Relaxed surfaces of In3Ti8O17 (C2/m)

Miller indices refer to the conventional cell with roughly a = 15.6 Å, b = 3.8 Å, c = 12.1 Å, beta = 95.8°. A slab's termination, or an adsorbate's site, needn't be the most stable one. Unless it was free, the lattice is the bulk crystal's, which may come from another functional.

A (100) slab (6 In, 34 O and 16 Ti atoms, net moment 1.1 μB), relaxed in r2SCAN with the first 23 atoms held:
56
Lattice="3.7742 0 0 0 11.9855 0 0 0 30.0434" pbc="T T F"
O 1.887 3.594 11.673
O 0 11.016 11.812
O 0 8.308 12.119
Ti 0 3.637 12.187
O 1.887 0.812 12.465
Ti 0 0.614 12.923
O 0 5.395 12.874
O 0 2.526 13.59
In 1.887 9.094 13.924
O 0 0 14.656
In 1.887 5.993 14.656
In 1.887 2.891 15.388
O 0 9.46 15.721
O 0 6.591 16.438
Ti 0 11.372 16.388
O 1.887 11.174 16.846
Ti 0 8.348 17.124
O 0 3.678 17.193
O 0 0.969 17.499
O 1.887 8.392 17.638
Ti 0 5.359 17.854
O 1.887 5.535 18.345
O 0 10.147 18.268
In 0 1.743 7.84
O 1.887 8.814 7.767
O 1.887 5.799 8.354
Ti 1.887 10.42 8.754
O 0 10.556 8.829
Ti 1.887 7.512 8.991
O 1.887 2.93 9.095
O 1.887 0.359 9.332
O 0 7.621 9.572
Ti 1.887 4.641 9.759
O 0 4.741 10.28
O 1.887 9.313 10.322
Ti 1.887 1.603 10.614
Ti 0 9.659 10.711
O 1.887 6.454 10.916
O 0 1.853 11.015
Ti 0 6.646 11.434
Ti 0 2.317 18.594
Ti 1.887 10.434 18.762
O 1.887 2.678 19.035
O 0 7.233 19.035
Ti 1.887 7.451 19.484
O 0 4.421 19.745
O 1.887 11.833 19.753
Ti 1.887 4.358 20.223
O 1.887 9.067 20.177
O 0 1.583 20.464
Ti 1.887 1.423 20.967
O 1.887 6.204 20.983
O 1.887 3.31 21.611
O 1.887 0.434 22.418
In 0 6.414 22.485
In 0 10.974 22.546

A (100) slab (6 In, 34 O and 16 Ti atoms, net moment 1.9 μB), relaxed in r2SCAN with the first 25 atoms held:
56
Lattice="3.7742 0 0 0 11.9855 0 0 0 30.4422" pbc="T T F"
O 1.887 7.527 11.785
Ti 1.887 2.857 11.854
O 0 0.031 12.132
O 1.887 4.614 12.541
Ti 1.887 11.819 12.59
O 1.887 1.745 13.257
In 0 8.314 13.59
In 0 5.212 14.322
O 1.887 11.205 14.322
In 0 2.111 15.054
O 1.887 8.679 15.388
O 1.887 5.81 16.104
Ti 1.887 10.591 16.055
O 0 10.393 16.513
Ti 1.887 7.568 16.791
O 1.887 2.897 16.86
O 1.887 0.189 17.166
O 0 7.611 17.305
Ti 1.887 4.578 17.521
O 1.887 9.366 17.934
O 0 4.755 18.012
Ti 1.887 1.55 18.262
Ti 0 9.655 18.42
O 0 1.839 18.748
O 1.887 6.45 18.671
O 0 8.028 7.433
O 0 5.027 8.032
Ti 0 9.645 8.4
O 1.887 9.673 8.578
Ti 0 6.712 8.654
O 0 2.139 8.823
O 0 11.425 9.117
O 1.887 6.843 9.26
Ti 0 3.798 9.411
O 1.887 3.999 9.97
O 0 8.597 9.993
Ti 0 0.827 10.17
Ti 1.887 8.86 10.461
O 0 5.707 10.61
O 1.887 1.069 10.724
Ti 1.887 5.826 11.066
O 0 2.841 11.352
O 1.887 10.198 11.584
Ti 0 6.692 19.16
O 1.887 3.606 19.392
O 0 11.058 19.419
O 0 8.324 19.831
Ti 0 3.636 19.898
O 1.887 0.83 20.179
Ti 0 0.576 20.585
O 0 5.43 20.617
O 0 2.504 21.359
O 0 11.671 22.113
In 1.887 5.894 22.161
In 1.887 10.239 22.435
In 1.887 2.664 22.903
